Relaxed surfaces of Sc5Hf2B12Cd2 (P-3m1)

Miller indices refer to the conventional cell with roughly a = 3.1 Å, c = 28.4 Å. A slab's termination, or an adsorbate's site, needn't be the most stable one. Unless it was free, the lattice is the bulk crystal's, which may come from another functional.

A (0001) slab (12 B, 2 Cd, 2 Hf and 5 Sc atoms), relaxed in r2SCAN:
21
Lattice="3.1464 0 0 -1.5732 2.7249 0 0 0 41.073" pbc="T T F"
Cd 1.573 0.908 7.444
Sc 0 0 10.053
B 1.573 0.908 11.748
B 0 1.817 11.745
Hf 0 0 13.496
B 1.573 0.908 15.241
B 0 1.817 15.243
Sc 0 0 17.008
B 1.573 0.908 18.773
B 0 1.817 18.773
Sc 0 0 20.536
B 1.573 0.908 22.3
B 0 1.817 22.3
Sc 0 0 24.065
B 1.573 0.908 25.83
B 0 1.817 25.832
Hf 0 0 27.577
B 1.573 0.908 29.328
B 0 1.817 29.325
Sc 0 0 31.02
Cd 0 1.817 33.629
